Relaxed structures: Pa-3 RuSe2(100) on Fd-3m ZnCr2O4(100)

1 cell of RuSe2(100) on 1 of ZnCr2O4(100), with [001] along [011]; the film is strained by −1.0% and −2.1% in the plane and +0.7% along its normal. The learned potential PET-MAD placed the film on the substrate, for up to three pairs of terminations. DFT then relaxed up to 6 Å on each side of the interface, with the rest of the substrate held and the rest of the film rigid, and the same atoms of each slab alone.

The interface (18 Cr, 36 O, 16 Ru, 32 Se and 9 Zn atoms), relaxed in r2SCAN+rVV10:
111
Lattice="5.8641 0 0 -0.0701 5.8637 0 0 0 56" pbc="T T F"
O 0.386 0.128 6.596
O 2.293 2.94 6.992
Cr 1.266 1.533 7.066
Zn -0.014 4.917 8.072
Cr 2.898 3.001 8.801
O 4.161 1.53 8.926
O 1.526 1.418 9.004
O 4.214 4.498 9.029
Cr 2.959 0.134 9.242
O 1.581 4.51 9.157
Zn 5.731 1.479 10.083
O 2.897 3.095 10.966
Cr 1.427 4.387 11.123
Cr 4.345 4.372 11.124
O 2.903 5.741 11.121
O 5.818 3.069 11.215
O 5.789 5.723 11.213
Zn 2.915 1.546 12.164
O 1.291 4.415 13.106
O 4.468 4.38 13.106
Cr 0 0 13.206
Cr -0.035 2.932 13.206
O 4.503 1.449 13.305
O 1.326 1.483 13.305
Zn 2.88 4.398 14.248
O 5.845 0.122 15.192
O -0.016 2.809 15.192
Cr 1.448 1.466 15.291
Cr 4.381 1.466 15.291
O 2.913 0.122 15.391
O 2.916 2.809 15.391
Zn -0.052 4.398 16.334
O 1.571 1.449 17.277
O 4.258 1.483 17.277
Cr 2.932 0 17.377
Cr 2.897 2.932 17.377
O 1.536 4.38 17.476
O 4.223 4.415 17.476
Zn -0.018 1.466 18.42
O 2.878 3.054 19.363
O 2.881 5.741 19.363
Cr 1.413 4.398 19.462
Cr 4.346 4.398 19.462
O 5.81 3.054 19.562
O -0.051 5.741 19.562
Zn 2.907 1.467 20.517
O 1.286 4.411 21.438
O 4.489 4.375 21.441
Cr -0.019 2.911 21.546
Cr -0.059 5.859 21.552
O 4.503 1.436 21.682
O 1.333 1.455 21.667
Zn 2.886 4.494 22.552
O 0.003 2.781 23.484
O 5.842 0.132 23.562
Cr 4.346 1.442 23.625
O 2.932 2.831 23.642
O 2.931 0.151 23.73
Cr 1.491 1.462 23.69
Zn 5.678 4.375 24.554
Cr 2.626 3.4 25.481
O 1.539 1.97 25.613
O 4.371 3.673 25.732
Se 4.167 0.687 26.804
Se 1.092 5.018 26.84
Ru 1.956 1.354 27.582
Ru 4.808 4.299 27.672
Se 5.542 2.05 28.282
Se 2.609 3.558 28.347
Se 2.617 0.653 29.824
Se 5.49 4.992 29.867
Ru 4.84 1.347 30.576
Ru 1.865 4.279 30.57
Se 1.2 2.037 31.302
Se 4.112 3.578 31.31
Se 4.15 0.648 32.843
Se 1.168 4.974 32.837
Ru 1.911 1.348 33.569
Ru 4.808 4.282 33.571
Se 5.534 2.052 34.296
Se 2.584 3.59 34.299
Se 2.617 0.658 35.84
Se 5.5 4.985 35.842
Ru 4.838 1.351 36.567
Ru 1.876 4.284 36.569
Se 1.2 2.043 37.298
Se 4.116 3.58 37.297
Se 4.15 0.648 38.843
Se 1.168 4.974 38.836
Ru 1.911 1.348 39.569
Ru 4.808 4.282 39.57
Se 5.534 2.052 40.295
Se 2.584 3.59 40.298
Se 2.617 0.658 41.839
Se 5.5 4.985 41.841
Ru 4.838 1.351 42.566
Ru 1.876 4.284 42.568
Se 1.2 2.043 43.297
Se 4.116 3.58 43.296
Se 4.135 0.639 44.842
Se 1.155 4.985 44.839
Ru 1.904 1.352 45.575
Ru 4.802 4.281 45.575
Se 5.55 2.058 46.283
Se 2.596 3.58 46.288
Se 2.671 0.654 47.897
Se 5.559 4.987 47.901
Ru 4.933 1.413 48.429
Ru 1.971 4.221 48.432
Se 1.232 2.042 49.301
Se 4.146 3.582 49.289

The strained slab of Pa-3 RuSe2(100) alone (16 Ru and 32 Se atoms), relaxed in r2SCAN+rVV10:
48
Lattice="5.8641 0 0 -0.0701 5.8637 0 0 0 35.84" pbc="T T F"
Se 4.239 0.599 6.717
Se 1.257 4.928 6.707
Ru 2.073 1.261 7.542
Ru 4.965 4.272 7.544
Se 5.668 2.003 8.131
Se 2.712 3.537 8.135
Se 2.709 0.599 9.694
Se 5.592 4.941 9.696
Ru 4.921 1.304 10.418
Ru 1.952 4.229 10.416
Se 1.281 1.998 11.159
Se 4.19 3.528 11.157
Se 4.224 0.6 12.692
Se 1.242 4.926 12.686
Ru 1.985 1.301 13.418
Ru 4.883 4.234 13.419
Se 5.608 2.004 14.145
Se 2.658 3.542 14.147
Se 2.691 0.61 15.688
Se 5.575 4.937 15.691
Ru 4.913 1.303 16.415
Ru 1.951 4.236 16.417
Se 1.274 1.995 17.147
Se 4.191 3.532 17.145
Se 4.224 0.6 18.691
Se 1.242 4.926 18.685
Ru 1.985 1.301 19.417
Ru 4.883 4.234 19.418
Se 5.608 2.004 20.144
Se 2.658 3.542 20.146
Se 2.691 0.61 21.687
Se 5.575 4.937 21.69
Ru 4.913 1.303 22.414
Ru 1.951 4.236 22.416
Se 1.274 1.995 23.146
Se 4.191 3.532 23.144
Se 4.209 0.591 24.691
Se 1.23 4.937 24.687
Ru 1.978 1.304 25.423
Ru 4.876 4.233 25.423
Se 5.625 2.01 26.131
Se 2.67 3.532 26.136
Se 2.745 0.606 27.746
Se 5.633 4.939 27.749
Ru 5.007 1.366 28.277
Ru 2.045 4.173 28.28
Se 1.307 1.995 29.149
Se 4.221 3.535 29.137

The interface (18 Cr, 36 O, 16 Ru, 32 Se and 9 Zn atoms), relaxed in r2SCAN+rVV10:
111
Lattice="5.8641 0 0 -0.0701 5.8637 0 0 0 56" pbc="T T F"
O 5.64 0.024 6.63
O 0.963 3.127 6.726
Cr 0.5 1.507 7.034
Zn 0.007 4.417 7.725
O 1.57 1.398 8.788
O 4.154 1.536 8.807
O 4.186 4.396 8.946
Cr 2.992 0.053 9.03
Cr 2.834 2.919 8.959
O 1.605 4.447 9.048
Zn 5.77 1.459 9.962
O 2.877 3.068 10.928
Cr 1.42 4.415 11.018
Cr 4.354 4.374 10.997
O 2.907 5.735 10.963
O 5.822 3.061 11.098
O -0.068 5.73 11.102
Zn 2.916 1.482 12.076
O 1.291 4.415 12.996
O 4.468 4.38 12.996
Cr 0 0 13.095
Cr -0.035 2.932 13.095
O 4.503 1.449 13.195
O 1.326 1.483 13.195
Zn 2.88 4.398 14.138
O 5.845 0.122 15.082
O -0.016 2.809 15.082
Cr 1.448 1.466 15.181
Cr 4.381 1.466 15.181
O 2.913 0.122 15.28
O 2.916 2.809 15.28
Zn -0.052 4.398 16.224
O 1.571 1.449 17.167
O 4.258 1.483 17.167
Cr 2.932 0 17.267
Cr 2.897 2.932 17.267
O 1.536 4.38 17.366
O 4.223 4.415 17.366
Zn -0.018 1.466 18.309
O 2.878 3.054 19.253
O 2.881 5.741 19.253
Cr 1.413 4.398 19.352
Cr 4.346 4.398 19.352
O 5.81 3.054 19.451
O -0.051 5.741 19.451
Zn 2.911 1.466 20.424
O 1.302 4.443 21.329
O 4.474 4.397 21.331
Cr -0.01 2.957 21.448
Cr 0.003 0.016 21.45
O 1.335 1.499 21.573
O 4.515 1.484 21.554
Zn 2.885 4.508 22.52
O 5.822 0.17 23.423
O 0.018 2.844 23.377
O 2.945 0.264 23.539
Cr 4.357 1.528 23.493
Cr 1.461 1.485 23.567
O 2.878 2.868 23.654
Zn -0.038 4.46 24.562
Cr 2.803 3.325 25.558
O 4.582 3.405 25.595
O 1.599 4.632 25.582
Se 1.206 1.686 26.406
Se 4.289 0.408 26.639
Ru 2.054 5.484 27.432
Ru 4.991 2.647 27.475
Se 5.673 4.869 28.144
Se 2.824 3.365 28.248
Se 2.788 0.4 29.664
Se 5.698 1.917 29.675
Ru 2.053 2.619 30.416
Ru 4.958 5.559 30.411
Se 1.33 4.862 31.142
Se 4.292 3.317 31.157
Se 4.316 0.386 32.679
Se 1.364 1.924 32.685
Ru 4.989 2.624 33.411
Ru 2.023 5.557 33.412
Se 2.748 3.327 34.138
Se 5.662 4.866 34.14
Se 2.785 0.397 35.684
Se 5.696 1.933 35.682
Ru 2.053 2.626 36.409
Ru 4.955 5.559 36.41
Se 4.279 3.319 37.14
Se 1.331 4.856 37.138
Se 4.316 0.386 38.678
Se 1.364 1.924 38.684
Ru 4.989 2.624 39.41
Ru 2.023 5.557 39.412
Se 2.748 3.327 40.137
Se 5.662 4.866 40.14
Se 2.785 0.397 41.683
Se 5.696 1.933 41.681
Ru 2.053 2.626 42.408
Ru 4.955 5.559 42.409
Se 4.279 3.319 43.139
Se 1.331 4.856 43.137
Se 4.304 0.397 44.68
Se 1.349 1.914 44.684
Ru 4.982 2.628 45.416
Ru 2.016 5.557 45.417
Se 2.765 3.333 46.125
Se 5.674 4.856 46.13
Se 2.843 0.399 47.742
Se 5.749 1.93 47.739
Ru 2.147 2.689 48.271
Ru 5.049 5.497 48.274
Se 4.311 3.318 49.143
Se 1.36 4.858 49.131
